Relaxed point defects in TiSi5N8 (P-6)

Each is one defect in a periodic cell, named by the atoms that it adds and removes. Nearby atoms may have rearranged, and its site needn't be the most stable one. Unless it was free, the lattice is the bulk crystal's, which may come from another functional.

One interstitial Ti atom (N72Si45Ti10, charge +3, atomic moments summing to 0.9 μB), loosely relaxed in r2SCAN:
127
Lattice="0 0 8.7163 13.3422 0 0 6.6711 11.5546 0" pbc="T T T"
Ti 1.693 0.287 0.008
Ti 12.255 0.957 0.007
Si 5.987 2.235 0.006
N 8.998 2.523 0.006
N 4.313 2.591 0.006
N 13.275 2.863 0.006
Ti 11.078 3.311 0.007
N 6.632 3.836 0.005
Si 8.289 4.151 0.006
Si 5.591 5.216 0.006
N 10.994 6.067 0.006
Si 12.761 6.108 0.006
N 6.837 6.431 0.007
N 15.797 6.383 0.006
N 13.36 7.728 0.006
Si 15.1 7.978 0.006
Si 12.259 9.094 0.006
Ti 6.179 9.869 0.007
N 8.967 9.993 0.007
N 17.586 10.428 0.007
N 13.26 10.514 0.006
N 8.797 0.021 1.45
N 11.065 1.837 1.403
N 2.274 3.937 1.44
N 8.968 7.576 1.45
N 13.305 0.009 1.466
N 2.448 1.178 1.456
N 6.418 1.387 1.454
Si 9.319 1.636 1.502
Si 3.389 2.617 1.46
Si 13.925 3.659 1.462
N 9.041 4.784 1.451
N 13.149 5.224 1.464
N 4.661 5.348 1.459
Si 16.274 5.551 1.458
Si 10.033 6.233 1.477
Si 7.269 7.268 1.464
N 6.451 8.775 1.477
N 15.623 8.801 1.453
N 11.29 9.096 1.455
Si 9.548 9.207 1.466
Si 16.586 10.254 1.457
Si 13.74 11.329 1.461
Ti 1.666 0.312 2.93
Ti 12.252 1.3 2.914
Si 6.019 2.258 2.911
N 8.874 2.434 2.934
N 4.329 2.611 2.903
N 13.496 2.779 2.916
N 6.67 3.857 2.901
Si 8.372 4.082 2.931
Si 5.614 5.218 2.912
Si 12.722 6.098 2.923
N 10.985 6.22 2.916
N 15.814 6.384 2.908
N 6.809 6.468 2.912
N 13.364 7.719 2.906
Si 15.1 7.973 2.911
Si 12.263 9.081 2.912
Ti 6.121 9.949 2.924
N 8.982 10.016 2.91
N 17.546 10.356 2.91
N 13.253 10.512 2.908
N 8.777 0.007 4.364
N 13.342 0.02 4.368
N 2.499 1.166 4.366
N 6.382 1.379 4.364
Si 9.357 1.62 4.365
N 11.082 1.581 4.365
Si 3.411 2.627 4.365
Si 13.942 3.67 4.365
N 2.297 3.945 4.364
N 8.98 4.842 4.365
N 13.178 5.235 4.364
N 4.672 5.347 4.364
Si 16.286 5.556 4.364
Si 10.021 6.241 4.364
Si 7.26 7.286 4.365
N 8.955 7.599 4.364
N 6.427 8.796 4.366
N 15.616 8.789 4.364
N 11.294 9.107 4.364
Si 9.548 9.219 4.365
Si 16.566 10.252 4.365
Si 13.73 11.333 4.364
Ti 1.667 0.312 5.801
Ti 12.252 1.299 5.814
Si 6.019 2.258 5.817
N 8.874 2.434 5.795
N 4.329 2.611 5.826
N 13.496 2.779 5.812
N 6.67 3.856 5.826
Si 8.372 4.082 5.798
Si 5.613 5.218 5.816
Si 12.722 6.098 5.805
N 10.985 6.22 5.812
N 15.813 6.385 5.819
N 6.809 6.468 5.817
N 13.364 7.719 5.821
Si 15.1 7.973 5.818
Si 12.263 9.081 5.817
Ti 6.121 9.949 5.807
N 8.982 10.016 5.82
N 17.547 10.356 5.819
N 13.253 10.512 5.82
Si 9.319 1.635 7.227
N 8.797 0.02 7.278
N 13.305 0.007 7.268
N 2.447 1.179 7.276
N 6.418 1.387 7.274
N 11.065 1.836 7.328
Si 3.389 2.617 7.269
Si 13.925 3.658 7.266
N 2.274 3.937 7.287
N 9.041 4.784 7.278
N 13.149 5.224 7.264
N 4.661 5.349 7.269
Si 16.274 5.552 7.27
Si 10.033 6.233 7.252
Si 7.269 7.268 7.265
N 8.968 7.577 7.279
N 6.451 8.774 7.255
N 15.624 8.801 7.276
N 11.29 9.096 7.274
Si 9.548 9.207 7.265
Si 16.586 10.254 7.273
Si 13.74 11.329 7.267

One interstitial Si atom (N72Si46Ti9, charge +4), loosely relaxed in r2SCAN:
127
Lattice="0 0 8.7163 13.3422 0 0 6.6711 11.5546 0" pbc="T T T"
N 8.744 0.003 1.449
N 13.326 0.05 1.421
N 2.606 1.071 1.365
N 2.297 3.906 1.425
N 8.948 4.88 1.449
N 13.164 5.178 1.442
N 4.668 5.28 1.443
Si 16.293 5.536 1.45
Si 10.029 6.254 1.446
Si 7.272 7.325 1.449
N 8.972 7.661 1.415
N 15.629 8.781 1.443
N 6.493 8.866 1.439
N 6.408 1.364 1.466
Si 9.247 1.646 1.473
N 10.971 1.588 1.533
Si 3.42 2.637 1.509
Si 13.921 3.627 1.459
N 11.364 9.038 1.469
Si 9.657 9.238 1.47
Si 16.545 10.265 1.461
Si 13.717 11.3 1.469
Ti 1.658 0.266 2.921
Ti 12.217 1.286 2.923
Si 6.059 2.264 2.917
N 8.856 2.461 2.92
N 4.35 2.585 2.915
N 13.54 2.729 2.902
N 6.669 3.867 2.901
Si 8.372 4.12 2.908
Si 5.627 5.228 2.902
Si 12.716 6.047 2.905
N 10.981 6.22 2.899
N 15.84 6.359 2.899
N 6.776 6.522 2.891
N 13.394 7.662 2.905
Si 15.118 7.942 2.903
Si 12.312 9.021 2.919
Ti 6.089 9.948 2.918
N 9.065 10.054 2.905
N 17.534 10.344 2.904
N 13.253 10.482 2.913
N 8.783 0.018 4.356
N 2.5 1.137 4.354
N 6.396 1.367 4.356
Si 9.339 1.649 4.356
N 11.076 1.612 4.356
Si 3.414 2.613 4.356
Si 13.951 3.634 4.356
N 2.309 3.925 4.356
N 8.957 4.869 4.356
N 13.162 5.182 4.356
N 4.685 5.333 4.356
Si 16.306 5.538 4.356
Si 10.029 6.236 4.356
Si 7.259 7.3 4.356
N 8.957 7.611 4.356
N 6.431 8.816 4.356
N 15.622 8.773 4.356
N 11.328 9.053 4.356
Si 9.602 9.201 4.356
Si 16.55 10.247 4.356
Si 13.74 11.317 4.356
N 6.707 11.548 4.356
Ti 1.659 0.267 5.787
Ti 12.217 1.287 5.79
Si 6.059 2.264 5.794
N 8.855 2.46 5.792
N 4.35 2.584 5.797
N 13.54 2.729 5.81
N 6.669 3.867 5.812
Si 8.372 4.119 5.804
Si 5.627 5.229 5.81
Si 12.716 6.047 5.807
N 10.981 6.22 5.812
N 15.84 6.36 5.813
N 6.776 6.523 5.821
N 13.394 7.663 5.807
Si 15.117 7.942 5.809
Si 12.312 9.021 5.793
Ti 6.089 9.948 5.794
N 9.065 10.054 5.806
N 17.534 10.344 5.809
N 13.252 10.483 5.799
N 6.409 1.365 7.245
Si 9.247 1.646 7.239
N 10.971 1.589 7.18
Si 3.42 2.637 7.202
N 11.364 9.038 7.242
Si 9.657 9.238 7.241
Si 13.717 11.3 7.243
N 8.744 0.004 7.264
N 13.325 0.049 7.289
N 2.605 1.071 7.346
Si 13.921 3.627 7.252
N 2.297 3.906 7.287
N 8.948 4.88 7.264
N 13.164 5.178 7.269
N 4.668 5.28 7.269
Si 16.293 5.536 7.262
Si 10.029 6.254 7.266
Si 7.272 7.325 7.263
N 8.972 7.661 7.297
N 15.629 8.782 7.269
N 6.493 8.866 7.273
Si 16.545 10.265 7.251
Si 3.465 0.403 8.714
Ti 1.032 0.864 8.712
Ti 11.808 1.134 8.715
Si 6.146 2.236 8.714
N 4.342 2.251 8.713
N 8.829 2.448 8.715
N 13.524 2.649 8.714
N 6.641 3.864 8.714
Si 8.363 4.127 8.714
Si 5.623 5.249 8.714
Si 12.718 6.055 8.714
N 10.987 6.227 8.714
N 15.836 6.358 8.714
N 6.773 6.53 8.714
N 13.398 7.67 8.714
Si 15.122 7.942 8.714
Si 12.301 9.009 8.714
Ti 6.106 9.966 8.714
N 9.441 10.293 8.714
N 13.162 10.532 8.714
N 17.542 10.465 8.714

One interstitial Si atom (N72Si46Ti9, charge +3, atomic moments summing to 0.6 μB), loosely relaxed in r2SCAN:
127
Lattice="0 0 8.7163 13.3422 0 0 6.6711 11.5546 0" pbc="T T T"
N 2.656 1.057 1.348
N 13.337 0.043 1.44
N 2.297 3.912 1.437
N 13.157 5.169 1.442
N 4.668 5.303 1.446
Si 10.022 6.249 1.448
Si 7.259 7.321 1.449
N 8.959 7.642 1.423
N 15.614 8.778 1.445
N 6.481 8.861 1.444
N 8.758 0.006 1.454
N 6.401 1.368 1.456
Si 9.281 1.641 1.468
N 11.002 1.591 1.519
Si 3.436 2.647 1.482
Si 13.934 3.616 1.453
N 8.958 4.87 1.451
Si 16.29 5.538 1.451
N 11.327 9.074 1.457
Si 9.601 9.235 1.456
Si 16.546 10.254 1.458
Si 13.727 11.305 1.459
Ti 1.678 0.284 2.908
Ti 12.229 1.279 2.925
Si 6.05 2.261 2.911
N 8.871 2.455 2.917
N 4.348 2.602 2.912
N 13.546 2.727 2.902
N 6.671 3.864 2.901
Si 8.375 4.109 2.907
Si 5.624 5.225 2.903
Si 12.71 6.045 2.902
N 10.976 6.221 2.9
N 15.828 6.365 2.9
N 6.774 6.517 2.894
N 13.371 7.67 2.899
Si 15.099 7.945 2.902
Si 12.289 9.038 2.91
Ti 6.096 9.957 2.919
N 9.04 10.049 2.906
N 17.531 10.33 2.905
N 13.248 10.489 2.908
N 8.781 0.013 4.356
N 2.504 1.15 4.355
N 6.393 1.368 4.356
Si 9.345 1.641 4.356
N 11.079 1.601 4.356
Si 3.418 2.623 4.356
Si 13.954 3.633 4.356
N 2.307 3.933 4.356
N 8.959 4.862 4.356
N 13.158 5.183 4.356
N 4.681 5.339 4.356
Si 16.3 5.544 4.356
Si 10.024 6.235 4.356
Si 7.254 7.3 4.356
N 8.953 7.608 4.356
N 6.437 8.819 4.356
N 15.603 8.774 4.356
N 11.313 9.07 4.356
Si 9.584 9.206 4.356
Si 16.549 10.24 4.356
Si 13.737 11.318 4.356
N 6.703 11.553 4.356
Ti 1.678 0.285 5.801
Ti 12.228 1.28 5.788
Si 6.05 2.261 5.8
N 8.871 2.455 5.796
N 4.348 2.602 5.799
N 13.546 2.727 5.808
N 6.671 3.864 5.811
Si 8.375 4.109 5.806
Si 5.624 5.226 5.81
Si 12.71 6.046 5.81
N 10.976 6.221 5.812
N 15.828 6.365 5.812
N 6.774 6.517 5.818
N 13.371 7.67 5.813
Si 15.099 7.946 5.81
Si 12.288 9.038 5.801
Ti 6.096 9.957 5.793
N 9.04 10.05 5.805
N 17.531 10.33 5.807
N 13.248 10.489 5.804
Si 9.28 1.641 7.245
N 11.001 1.592 7.194
Si 3.436 2.647 7.229
N 8.758 0.006 7.259
N 13.336 0.043 7.271
N 6.402 1.368 7.256
Si 13.934 3.616 7.258
N 2.297 3.912 7.274
N 8.958 4.87 7.261
N 13.157 5.169 7.27
N 4.668 5.303 7.267
Si 16.289 5.538 7.261
Si 10.022 6.25 7.264
Si 7.259 7.321 7.263
N 8.959 7.643 7.289
N 15.614 8.778 7.266
N 6.48 8.86 7.268
N 11.327 9.074 7.254
Si 9.601 9.235 7.255
Si 16.546 10.254 7.254
Si 13.727 11.305 7.252
N 2.656 1.057 7.362
Si 3.572 0.283 8.714
Ti 1.13 0.738 8.713
Ti 11.931 1.258 8.714
Si 6.108 2.26 8.714
N 8.862 2.448 8.715
N 4.355 2.457 8.714
N 13.553 2.632 8.714
N 6.667 3.873 8.714
Si 8.378 4.116 8.715
Si 5.623 5.242 8.714
Si 12.711 6.048 8.714
N 10.979 6.225 8.714
N 15.823 6.36 8.714
N 6.767 6.529 8.714
N 13.375 7.669 8.714
Si 15.103 7.945 8.714
Si 12.29 9.027 8.714
Ti 6.092 9.959 8.714
N 9.249 10.245 8.714
N 17.533 10.411 8.714
N 13.231 10.495 8.714

N in place of one Ti atom (N73Si45Ti8, charge +1), loosely relaxed in r2SCAN:
126
Lattice="0 0 8.7163 13.3422 0 0 6.6711 11.5546 0" pbc="T T T"
Si 5.999 2.244 -0.001
N 8.915 2.481 -0.001
N 6.649 3.838 -0.001
Si 5.587 5.195 -0.001
Si 15.079 7.955 -0.001
N 11.272 1.849 1.165
N 8.851 0.044 1.442
N 2.426 1.163 1.414
Si 9.422 1.663 1.401
Si 3.36 2.586 1.444
N 15.545 3.897 1.408
Si 16.249 5.514 1.447
Si 7.224 7.293 1.443
N 8.931 7.599 1.444
N 6.389 8.786 1.406
N 11.297 9.111 1.445
Si 9.542 9.218 1.441
N 6.405 1.372 1.451
Si 13.838 3.643 1.497
N 8.952 4.849 1.45
N 13.125 5.218 1.45
N 4.638 5.289 1.457
Si 9.995 6.242 1.452
N 15.579 8.78 1.457
Si 16.576 10.215 1.454
Si 13.784 11.339 1.453
N 6.712 11.451 1.592
Ti 1.698 0.267 2.893
Ti 12.336 1.19 2.896
Si 6.002 2.246 2.9
N 9.054 2.451 2.881
N 4.31 2.601 2.893
N 13.46 2.77 2.925
N 6.692 3.824 2.903
Si 8.402 4.071 2.901
Si 5.621 5.191 2.902
Si 12.689 6.086 2.91
N 10.959 6.213 2.902
N 15.806 6.358 2.902
N 6.764 6.484 2.902
N 13.348 7.702 2.901
Si 15.081 7.948 2.907
Si 12.269 9.084 2.898
Ti 6.138 9.906 2.862
N 9.032 9.996 2.909
N 17.54 10.322 2.9
N 13.285 10.507 2.898
N 8.797 0.014 4.357
N 13.365 0.095 4.356
N 2.473 1.167 4.357
N 6.394 1.375 4.357
N 11.149 1.487 4.357
Si 9.448 1.608 4.357
Si 3.382 2.602 4.357
Si 13.917 3.657 4.357
N 2.277 3.934 4.357
N 8.966 4.825 4.357
N 13.152 5.226 4.357
N 4.672 5.302 4.357
Si 16.288 5.533 4.357
Si 10.008 6.218 4.357
Si 7.251 7.288 4.357
N 8.955 7.574 4.357
N 6.513 8.828 4.356
N 15.602 8.771 4.357
N 11.314 9.103 4.357
Si 9.565 9.19 4.357
Si 16.577 10.235 4.357
Si 13.758 11.331 4.357
Ti 1.697 0.266 5.82
Ti 12.336 1.19 5.819
Si 6.002 2.245 5.814
N 9.053 2.45 5.833
N 4.31 2.601 5.821
N 13.46 2.771 5.789
N 6.692 3.824 5.812
Si 8.402 4.071 5.814
Si 5.621 5.191 5.812
Si 12.689 6.086 5.804
N 10.959 6.213 5.812
N 15.806 6.358 5.812
N 6.763 6.484 5.812
N 13.348 7.702 5.814
Si 15.081 7.948 5.807
Si 12.268 9.085 5.816
N 9.033 9.996 5.804
N 17.539 10.321 5.814
N 13.284 10.507 5.816
Ti 6.138 9.906 5.85
N 6.713 11.45 7.12
Si 13.838 3.644 7.216
N 8.851 0.044 7.272
N 2.426 1.163 7.299
N 6.404 1.372 7.264
Si 9.423 1.664 7.313
Si 3.36 2.586 7.27
N 15.545 3.898 7.306
N 8.952 4.849 7.264
N 13.126 5.219 7.264
N 4.638 5.289 7.257
Si 16.249 5.514 7.267
Si 9.995 6.242 7.262
Si 7.224 7.293 7.27
N 8.931 7.599 7.269
N 6.389 8.787 7.307
N 15.579 8.78 7.257
N 11.298 9.112 7.269
Si 9.542 9.218 7.273
Si 16.575 10.216 7.26
Si 13.784 11.339 7.262
N 11.27 1.849 7.547
Ti 1.529 0.295 8.715
N 11.832 2.135 8.715
N 4.306 2.591 8.715
N 13.128 2.734 8.715
Si 8.343 4.122 8.715
Si 12.683 6.092 8.715
N 10.954 6.221 8.715
N 15.799 6.364 8.715
N 6.762 6.462 8.715
N 13.345 7.704 8.715
Si 12.271 9.091 8.715
Ti 6.069 10.036 8.715
N 8.978 10.032 8.715
N 17.501 10.264 8.715
N 13.305 10.508 8.715

N in place of one Ti atom (N73Si45Ti8, charge -1), loosely relaxed in r2SCAN:
126
Lattice="0 0 8.7163 13.3422 0 0 6.6711 11.5546 0" pbc="T T T"
N 11.084 1.444 1.168
N 2.342 1.264 1.387
N 6.405 1.375 1.448
Si 9.33 1.603 1.409
Si 3.373 2.616 1.445
Si 13.975 3.691 1.447
N 8.97 4.836 1.446
N 13.184 5.25 1.443
Si 7.256 7.313 1.448
N 6.426 8.808 1.428
N 11.283 9.095 1.443
Si 9.508 9.252 1.393
Si 16.582 10.2 1.431
Si 13.735 11.315 1.448
N 15.454 11.539 1.438
N 2.336 3.996 1.488
N 4.702 5.352 1.453
Si 16.321 5.58 1.456
Si 10.008 6.243 1.45
N 8.952 7.592 1.462
N 15.556 8.785 1.453
N 6.693 11.496 1.635
Ti 1.7 0.282 2.83
Ti 12.306 1.25 2.877
Si 6.004 2.247 2.901
N 9.008 2.433 2.878
N 4.318 2.577 2.899
N 13.451 2.829 2.888
N 6.695 3.828 2.901
Si 8.407 4.065 2.895
Si 5.65 5.211 2.904
Si 12.71 6.082 2.898
N 10.975 6.194 2.899
N 15.85 6.411 2.91
N 6.796 6.49 2.904
N 13.344 7.707 2.901
Si 15.071 7.968 2.905
Si 12.244 9.071 2.893
Ti 6.13 9.956 2.885
N 9.045 10.009 2.901
N 17.516 10.292 2.896
N 13.24 10.509 2.902
N 8.783 0.01 4.354
N 13.296 0.07 4.35
N 2.422 1.173 4.353
N 6.404 1.377 4.354
N 11.124 1.536 4.353
Si 9.431 1.607 4.353
Si 3.363 2.583 4.353
Si 13.916 3.664 4.353
N 2.286 3.945 4.353
N 8.983 4.814 4.354
N 4.689 5.313 4.353
N 13.181 5.25 4.353
Si 16.298 5.543 4.353
Si 10.021 6.22 4.354
Si 7.267 7.31 4.353
N 8.969 7.58 4.354
N 6.5 8.828 4.352
N 15.562 8.8 4.353
N 11.304 9.085 4.354
Si 9.559 9.21 4.354
Si 16.566 10.234 4.353
Si 13.743 11.325 4.354
Ti 12.307 1.249 5.828
Si 6.004 2.246 5.806
N 9.009 2.433 5.829
N 4.319 2.577 5.808
N 13.451 2.829 5.818
N 6.695 3.828 5.808
Si 8.407 4.065 5.812
Si 5.65 5.211 5.803
Si 12.71 6.082 5.809
N 10.975 6.194 5.808
N 15.85 6.411 5.797
N 6.796 6.49 5.802
N 13.343 7.707 5.808
Si 15.071 7.968 5.802
Si 12.244 9.071 5.815
Ti 6.13 9.956 5.82
N 9.046 10.008 5.807
N 17.517 10.292 5.81
N 13.24 10.509 5.806
Ti 1.702 0.282 5.877
N 6.693 11.497 7.068
N 2.336 3.995 7.219
N 8.952 7.591 7.246
N 2.344 1.263 7.32
N 6.405 1.375 7.26
Si 9.329 1.604 7.299
Si 3.373 2.615 7.262
Si 13.975 3.691 7.259
N 8.97 4.836 7.261
N 13.184 5.251 7.264
N 4.702 5.351 7.254
Si 16.321 5.58 7.251
Si 10.009 6.243 7.257
Si 7.256 7.313 7.259
N 6.427 8.809 7.276
N 15.556 8.785 7.253
N 11.284 9.094 7.265
Si 9.508 9.252 7.314
Si 16.582 10.2 7.275
Si 13.735 11.315 7.26
N 15.454 11.539 7.271
N 11.084 1.444 7.538
Ti 0.991 0.973 8.713
N 11.663 1.301 8.71
Si 6.006 2.256 8.712
N 8.877 2.454 8.712
N 4.323 2.6 8.712
N 13.681 2.84 8.711
N 6.663 3.851 8.713
Si 8.364 4.105 8.712
Si 5.635 5.232 8.712
Si 12.705 6.09 8.712
N 10.968 6.207 8.712
N 15.856 6.411 8.712
N 6.803 6.489 8.711
N 13.345 7.711 8.713
Si 15.072 7.966 8.712
Si 12.24 9.072 8.712
Ti 6.207 10.034 8.711
N 8.903 10.01 8.712
N 17.538 10.197 8.711
N 13.24 10.505 8.712

N in place of one Ti atom (N73Si45Ti8, charge -3), loosely relaxed in r2SCAN:
126
Lattice="0 0 8.7163 13.3422 0 0 6.6711 11.5546 0" pbc="T T T"
N 11.156 1.449 1.194
N 2.266 1.29 1.376
N 6.386 1.371 1.446
Si 9.425 1.591 1.404
Si 3.329 2.598 1.438
N 8.976 4.818 1.446
Si 7.254 7.323 1.446
N 6.434 8.802 1.434
N 11.294 9.085 1.444
Si 9.512 9.243 1.395
Si 16.58 10.205 1.437
Si 13.746 11.326 1.447
N 15.457 11.547 1.44
Si 13.964 3.716 1.457
N 2.336 4.014 1.49
N 13.2 5.294 1.451
N 4.714 5.355 1.451
Si 16.331 5.583 1.455
Si 10.007 6.23 1.451
N 8.959 7.576 1.467
N 15.542 8.791 1.455
N 6.678 11.481 1.646
Ti 1.686 0.295 2.817
Ti 12.295 1.231 2.884
Si 5.985 2.243 2.896
N 9.008 2.416 2.87
N 4.304 2.575 2.889
N 13.457 2.857 2.89
N 6.695 3.819 2.901
Si 8.413 4.042 2.893
Si 5.661 5.21 2.903
Si 12.713 6.093 2.904
N 10.976 6.186 2.902
N 15.865 6.423 2.911
N 6.812 6.479 2.904
N 13.344 7.717 2.908
Si 15.071 7.972 2.906
Si 12.245 9.077 2.894
Ti 6.14 9.962 2.876
N 9.057 10.004 2.896
N 17.505 10.274 2.899
N 13.233 10.516 2.9
N 8.766 0.002 4.354
N 13.337 0.073 4.352
N 2.434 1.167 4.353
N 6.385 1.376 4.354
N 11.093 1.495 4.353
Si 9.424 1.596 4.354
Si 3.352 2.577 4.353
Si 13.917 3.659 4.353
N 2.294 3.956 4.353
N 8.985 4.799 4.354
N 4.699 5.314 4.353
N 13.198 5.27 4.354
Si 16.306 5.544 4.353
Si 10.016 6.213 4.354
Si 7.266 7.317 4.353
N 8.974 7.575 4.354
N 6.502 8.82 4.353
N 15.552 8.802 4.353
N 11.304 9.085 4.354
Si 9.551 9.216 4.354
Si 16.568 10.236 4.353
Si 13.735 11.328 4.354
Ti 12.294 1.231 5.822
Si 5.985 2.243 5.811
N 9.009 2.416 5.838
N 4.304 2.575 5.817
N 13.457 2.856 5.817
N 6.695 3.819 5.808
Si 8.413 4.042 5.815
Si 5.661 5.21 5.804
Si 12.713 6.094 5.803
N 10.976 6.186 5.806
N 15.865 6.422 5.796
N 6.812 6.478 5.802
N 13.344 7.718 5.8
Si 15.071 7.972 5.8
Si 12.244 9.077 5.814
Ti 6.141 9.963 5.831
N 9.057 10.004 5.812
N 17.505 10.276 5.807
N 13.234 10.516 5.808
Ti 1.687 0.296 5.89
N 6.678 11.481 7.06
Si 13.964 3.715 7.25
N 2.336 4.014 7.217
N 8.959 7.576 7.24
N 2.266 1.289 7.331
N 6.386 1.371 7.262
Si 9.425 1.592 7.304
Si 3.329 2.598 7.269
N 8.976 4.818 7.262
N 13.201 5.294 7.256
N 4.714 5.355 7.255
Si 16.331 5.583 7.251
Si 10.008 6.23 7.257
Si 7.254 7.322 7.26
N 6.434 8.801 7.272
N 15.542 8.791 7.251
N 11.293 9.085 7.264
Si 9.512 9.243 7.312
Si 16.58 10.206 7.269
Si 13.746 11.326 7.261
N 15.458 11.547 7.268
N 11.157 1.45 7.514
Ti 0.737 1 8.712
N 11.783 1.225 8.711
Si 5.983 2.25 8.712
N 8.914 2.434 8.712
N 4.303 2.594 8.712
N 13.625 2.952 8.712
N 6.67 3.835 8.712
Si 8.379 4.07 8.712
Si 5.652 5.227 8.711
Si 12.71 6.1 8.711
N 10.971 6.196 8.712
N 15.874 6.426 8.711
N 6.821 6.476 8.711
N 13.348 7.721 8.712
Si 15.074 7.973 8.711
Si 12.245 9.079 8.712
N 8.941 9.983 8.712
Ti 6.17 10.084 8.71
N 17.507 10.169 8.711
N 13.244 10.513 8.712

N in place of one Ti atom (N73Si45Ti8, charge -5), loosely relaxed in r2SCAN:
126
Lattice="0 0 8.7163 13.3422 0 0 6.6711 11.5546 0" pbc="T T T"
Si 5.956 2.248 0.002
N 8.878 2.408 0.05
N 13.605 3.019 0.024
N 6.656 3.827 0.007
Si 8.374 4.045 0.03
Si 12.718 6.112 0.013
N 10.975 6.174 0.015
N 15.883 6.442 0
N 6.85 6.45 0
N 13.361 7.728 0.009
Si 15.081 7.985 0.005
Si 12.257 9.072 0.003
N 13.227 10.519 0.004
N 2.232 1.317 1.357
Si 3.304 2.602 1.436
N 4.714 5.378 1.447
Si 7.258 7.337 1.439
N 6.447 8.807 1.413
Si 9.537 9.227 1.395
Si 16.579 10.253 1.446
N 8.76 0.006 1.462
N 6.345 1.368 1.451
Si 9.422 1.616 1.515
Si 13.964 3.742 1.484
N 2.342 4.038 1.498
N 8.972 4.793 1.483
N 13.219 5.332 1.468
Si 16.334 5.597 1.459
Si 10.005 6.204 1.471
N 8.972 7.56 1.47
N 15.552 8.809 1.456
N 11.318 9.058 1.451
Si 13.737 11.338 1.454
N 11.058 1.616 1.567
N 6.668 11.453 1.595
Ti 1.641 0.286 2.772
Ti 12.208 1.334 2.851
Si 5.965 2.246 2.905
N 4.284 2.581 2.887
N 13.463 2.922 2.91
N 6.652 3.832 2.911
Si 8.371 4.035 2.936
Si 5.651 5.229 2.901
Si 12.723 6.111 2.918
N 10.983 6.168 2.919
N 15.878 6.44 2.916
N 6.839 6.456 2.888
N 13.364 7.727 2.907
Si 15.086 7.989 2.907
Si 12.267 9.075 2.894
Ti 6.128 9.984 2.868
N 9.099 10 2.885
N 17.488 10.258 2.909
N 13.231 10.524 2.908
N 8.849 2.399 2.969
N 2.398 1.159 4.312
Si 3.319 2.557 4.345
Si 7.281 7.292 4.342
N 8.99 7.56 4.348
N 6.472 8.747 4.302
N 11.337 9.045 4.345
Si 9.587 9.2 4.334
N 8.768 0.014 4.379
N 6.342 1.365 4.362
N 11.126 1.533 4.416
Si 9.463 1.615 4.4
Si 13.916 3.691 4.366
N 2.301 3.972 4.365
N 8.974 4.794 4.386
N 4.7 5.343 4.356
N 13.221 5.313 4.366
Si 16.308 5.552 4.359
Si 10.019 6.194 4.372
N 15.544 8.814 4.359
Si 16.566 10.25 4.362
Si 13.742 11.342 4.36
N 6.678 11.485 4.375
Ti 1.691 0.196 5.848
Si 5.955 2.238 5.814
N 4.276 2.57 5.812
N 13.443 2.94 5.827
N 6.668 3.812 5.817
Si 8.39 4.028 5.842
Si 5.661 5.216 5.804
Si 12.722 6.108 5.817
N 10.982 6.165 5.824
N 6.849 6.443 5.796
N 15.875 6.435 5.804
N 13.359 7.725 5.806
Si 15.079 7.983 5.806
Si 12.258 9.072 5.813
Ti 6.107 9.878 5.784
N 9.186 9.965 5.801
N 17.478 10.245 5.819
N 13.224 10.522 5.812
Ti 12.424 1.218 5.886
N 8.939 2.403 5.875
N 6.833 11.221 6.987
N 2.336 4.03 7.232
N 8.969 7.551 7.243
N 2.212 1.306 7.285
N 6.352 1.365 7.267
N 11.076 1.526 7.276
Si 9.375 1.596 7.341
Si 3.293 2.588 7.261
Si 13.955 3.743 7.27
N 8.973 4.794 7.292
N 13.218 5.334 7.272
N 4.719 5.369 7.258
Si 16.335 5.59 7.259
Si 10.008 6.203 7.276
Si 7.257 7.309 7.26
N 6.391 8.732 7.264
N 15.537 8.798 7.262
N 11.327 9.04 7.268
Si 9.551 9.211 7.305
Si 16.569 10.22 7.275
Si 13.727 11.329 7.268
N 15.43 11.545 7.284
N 12.181 1.227 7.885
Ti 0.693 1.031 8.63
N 4.279 2.597 8.704
Si 5.659 5.231 8.714
N 9.023 9.96 8.702
Ti 6.167 10.133 8.677
N 17.494 10.233 8.712
